Relaxed structures from a DFT study of AlMe2Cl adsorbed on bare Ir(111)

They can include metastable forms and reference structures, such as a clean host or a free molecule. Learned potentials proposed many of the starting structures, and made any amorphous part.

A slab (AlC2ClH6Ir64), relaxed in r2SCAN+rVV10 with the first 32 atoms held:
74
Lattice="10.8437 0 0 -5.4218 9.3909 0 0 0 28" pbc="T T F"
Ir 0 1.565 5
Ir 2.711 1.565 5
Ir 5.422 1.565 5
Ir 8.133 1.565 5
Ir -1.355 3.913 5
Ir 1.355 3.913 5
Ir 4.066 3.913 5
Ir 6.777 3.913 5
Ir -2.711 6.261 5
Ir 0 6.261 5
Ir 2.711 6.261 5
Ir 5.422 6.261 5
Ir -4.066 8.608 5
Ir -1.355 8.608 5
Ir 1.355 8.608 5
Ir 4.066 8.608 5
Ir 1.355 0.783 7.213
Ir 4.066 0.783 7.213
Ir 6.777 0.783 7.213
Ir 9.488 0.783 7.213
Ir 0 3.13 7.213
Ir 2.711 3.13 7.213
Ir 5.422 3.13 7.213
Ir 8.133 3.13 7.213
Ir -1.355 5.478 7.213
Ir 1.355 5.478 7.213
Ir 4.066 5.478 7.213
Ir 6.777 5.478 7.213
Ir -2.711 7.826 7.213
Ir 0 7.826 7.213
Ir 2.711 7.826 7.213
Ir 5.422 7.826 7.213
Ir 2.72 0.002 9.386
Ir -1.347 2.35 9.384
Ir 1.367 2.342 9.365
Ir 6.783 2.346 9.385
Ir 4.068 2.356 9.389
Ir -2.698 4.693 9.389
Ir 0.017 4.705 9.416
Ir 2.709 4.71 9.423
Ir 5.416 4.694 9.389
Ir -4.065 7.04 9.388
Ir -1.337 7.035 9.41
Ir 1.367 7.026 9.449
Ir 4.062 7.032 9.398
Ir -5.417 9.389 9.389
Ir 0.009 9.383 9.387
Ir 2.716 9.381 9.381
Ir 5.453 6.255 11.548
Ir 4.081 8.635 11.541
Ir 0.01 1.572 11.558
Ir 2.711 1.564 11.556
Ir 5.426 1.571 11.557
Ir 8.137 1.568 11.558
Ir -1.372 3.891 11.557
Ir 1.354 3.873 11.579
Ir 4.092 3.898 11.574
Ir 6.782 3.911 11.561
Ir -2.732 6.262 11.551
Ir -0.032 6.275 11.643
Ir -4.062 8.615 11.56
Ir -1.361 8.636 11.555
Ir 1.354 8.652 11.555
Ir 2.76 6.291 11.778
Al 1.684 5.024 13.73
H 3.614 7.78 13.833
C 3.186 6.77 13.853
Cl -0.205 6.223 14.12
H 3.942 6.122 14.302
H 2.344 6.904 14.555
H 3.222 3.626 15.188
C 2.216 4.033 15.314
H 1.539 3.19 15.471
H 2.203 4.653 16.214

A slab (AlC2ClH6Ir64), relaxed in r2SCAN+rVV10 with the first 32 atoms held:
74
Lattice="10.8437 0 0 -5.4218 9.3909 0 0 0 28" pbc="T T F"
Ir 0 1.565 5
Ir 2.711 1.565 5
Ir 5.422 1.565 5
Ir 8.133 1.565 5
Ir -1.355 3.913 5
Ir 1.355 3.913 5
Ir 4.066 3.913 5
Ir 6.777 3.913 5
Ir -2.711 6.261 5
Ir 0 6.261 5
Ir 2.711 6.261 5
Ir 5.422 6.261 5
Ir -4.066 8.608 5
Ir -1.355 8.608 5
Ir 1.355 8.608 5
Ir 4.066 8.608 5
Ir 1.355 0.783 7.213
Ir 4.066 0.783 7.213
Ir 6.777 0.783 7.213
Ir 9.488 0.783 7.213
Ir 0 3.13 7.213
Ir 2.711 3.13 7.213
Ir 5.422 3.13 7.213
Ir 8.133 3.13 7.213
Ir -1.355 5.478 7.213
Ir 1.355 5.478 7.213
Ir 4.066 5.478 7.213
Ir 6.777 5.478 7.213
Ir -2.711 7.826 7.213
Ir 0 7.826 7.213
Ir 2.711 7.826 7.213
Ir 5.422 7.826 7.213
Ir -1.35 2.345 9.391
Ir 1.36 2.349 9.388
Ir 4.072 2.342 9.387
Ir 6.782 2.34 9.385
Ir -2.699 4.692 9.382
Ir 0.012 4.708 9.409
Ir 2.707 4.71 9.412
Ir 5.423 4.692 9.384
Ir -4.057 7.038 9.385
Ir -1.331 7.032 9.415
Ir 1.355 7.035 9.448
Ir 4.057 7.035 9.407
Ir -2.696 9.38 9.392
Ir 0.001 9.377 9.38
Ir 2.719 9.377 9.376
Ir 5.424 9.382 9.385
Ir -1.368 3.882 11.544
Ir -2.737 6.255 11.547
Ir 5.448 6.253 11.549
Ir 0.003 1.557 11.562
Ir 2.712 1.558 11.562
Ir 5.428 1.567 11.557
Ir 8.131 1.556 11.56
Ir 1.367 3.873 11.553
Ir 4.082 3.886 11.554
Ir 6.78 3.904 11.556
Ir 2.754 6.234 11.645
Ir -4.066 8.607 11.56
Ir -1.367 8.625 11.566
Ir 4.083 8.628 11.55
Ir 1.363 8.659 11.583
Ir -0.052 6.222 11.777
Al 1.067 7.469 13.717
H -0.874 4.743 13.848
C -0.462 5.759 13.859
Cl 2.942 6.26 14.12
H -1.223 6.404 14.303
H 0.379 5.64 14.566
H -0.444 8.901 15.17
C 0.562 8.488 15.293
H 1.246 9.329 15.43
H 0.579 7.882 16.203

A slab (AlC2ClH6Ir64), relaxed in rev-vdW-DF2 with the first 32 atoms held:
74
Lattice="10.9141 0 0 -5.4571 9.4519 0 0 0 28.182" pbc="T T F"
Ir 0 1.575 5.033
Ir 2.729 1.575 5.033
Ir 5.457 1.575 5.033
Ir 8.186 1.575 5.033
Ir -1.364 3.938 5.033
Ir 1.364 3.938 5.033
Ir 4.092 3.938 5.033
Ir 6.821 3.938 5.033
Ir -2.729 6.302 5.033
Ir 0 6.302 5.033
Ir 2.729 6.302 5.033
Ir 5.457 6.302 5.033
Ir -4.092 8.664 5.033
Ir -1.364 8.664 5.033
Ir 1.364 8.664 5.033
Ir 4.092 8.664 5.033
Ir 1.364 0.788 7.26
Ir 4.092 0.788 7.26
Ir 6.821 0.788 7.26
Ir 9.55 0.788 7.26
Ir 0 3.15 7.26
Ir 2.729 3.15 7.26
Ir 5.457 3.15 7.26
Ir 8.186 3.15 7.26
Ir -1.364 5.514 7.26
Ir 1.364 5.514 7.26
Ir 4.092 5.514 7.26
Ir 6.821 5.514 7.26
Ir -2.729 7.877 7.26
Ir 0 7.877 7.26
Ir 2.729 7.877 7.26
Ir 5.457 7.877 7.26
Ir 1.369 2.364 9.449
Ir 4.098 2.358 9.448
Ir 6.825 2.356 9.446
Ir -2.719 4.723 9.443
Ir 5.457 4.723 9.445
Ir -4.085 7.085 9.445
Ir 0 9.439 9.442
Ir 2.735 9.439 9.438
Ir 5.459 9.444 9.445
Ir -1.359 2.361 9.452
Ir 0.011 4.739 9.47
Ir 2.724 4.741 9.473
Ir -1.34 7.077 9.477
Ir 1.361 7.08 9.508
Ir 4.082 7.081 9.468
Ir -2.715 9.442 9.453
Ir 0.002 1.567 11.637
Ir 2.728 1.568 11.637
Ir 5.461 1.578 11.633
Ir 8.183 1.566 11.636
Ir -1.378 3.907 11.619
Ir 1.376 3.899 11.628
Ir 4.107 3.913 11.631
Ir 6.822 3.93 11.632
Ir -2.757 6.298 11.622
Ir 5.481 6.294 11.624
Ir -4.094 8.664 11.636
Ir -1.377 8.68 11.643
Ir 4.108 8.684 11.626
Ir 2.77 6.276 11.715
Ir 1.371 8.715 11.656
Ir -0.055 6.263 11.854
Al 1.046 7.551 13.807
H -0.907 4.729 13.903
C -0.473 5.746 13.929
Cl 2.937 6.33 14.206
H -1.228 6.396 14.395
H 0.388 5.608 14.616
H -0.525 8.902 15.295
C 0.496 8.508 15.419
H 1.167 9.365 15.583
H 0.524 7.868 16.314

A slab (AlC2ClH6Ir64), relaxed in vdW-DF2 with the first 32 atoms held:
74
Lattice="11.2731 0 0 -5.6365 9.7628 0 0 0 29.1088" pbc="T T F"
Ir 0 1.627 5.198
Ir 2.818 1.627 5.198
Ir 5.637 1.627 5.198
Ir 8.455 1.627 5.198
Ir -1.409 4.068 5.198
Ir 1.409 4.068 5.198
Ir 4.227 4.068 5.198
Ir 7.045 4.068 5.198
Ir -2.818 6.509 5.198
Ir 0 6.509 5.198
Ir 2.818 6.509 5.198
Ir 5.637 6.509 5.198
Ir -4.227 8.949 5.198
Ir -1.409 8.949 5.198
Ir 1.409 8.949 5.198
Ir 4.227 8.949 5.198
Ir 1.409 0.814 7.499
Ir 4.227 0.814 7.499
Ir 7.045 0.814 7.499
Ir 9.864 0.814 7.499
Ir 0 3.254 7.499
Ir 2.818 3.254 7.499
Ir 5.637 3.254 7.499
Ir 8.455 3.254 7.499
Ir -1.409 5.695 7.499
Ir 1.409 5.695 7.499
Ir 4.227 5.695 7.499
Ir 7.045 5.695 7.499
Ir -2.818 8.136 7.499
Ir 0 8.136 7.499
Ir 2.818 8.136 7.499
Ir 5.637 8.136 7.499
Ir 7.046 2.433 9.749
Ir -2.808 4.882 9.748
Ir 5.633 4.881 9.749
Ir -0.005 9.746 9.745
Ir 2.817 9.747 9.745
Ir 5.633 9.756 9.75
Ir -1.407 2.442 9.758
Ir 1.408 2.447 9.755
Ir 4.229 2.436 9.752
Ir 0.008 4.903 9.778
Ir 2.804 4.904 9.786
Ir -4.218 7.319 9.752
Ir -1.382 7.311 9.781
Ir 1.393 7.313 9.82
Ir 4.208 7.316 9.776
Ir -2.806 9.752 9.759
Ir 0.002 1.62 12.017
Ir 2.814 1.623 12.019
Ir 5.641 1.629 12.012
Ir 8.448 1.615 12.018
Ir -1.424 4.039 11.995
Ir 1.413 4.036 12.012
Ir 4.241 4.037 12.01
Ir 7.042 4.059 12.01
Ir -2.841 6.505 12.003
Ir 5.666 6.503 12.002
Ir -4.233 8.951 12.015
Ir -1.424 8.962 12.021
Ir 4.244 8.975 12.001
Ir 2.863 6.471 12.094
Ir 1.413 8.995 12.059
Ir -0.074 6.473 12.406
Al 1.151 7.895 14.279
H -1.089 4.945 14.439
C -0.543 5.89 14.487
Cl 2.995 6.623 14.746
H -1.193 6.62 14.97
H 0.342 5.69 15.097
H -0.505 9.188 15.749
C 0.502 8.789 15.905
H 1.16 9.628 16.149
H 0.481 8.11 16.761
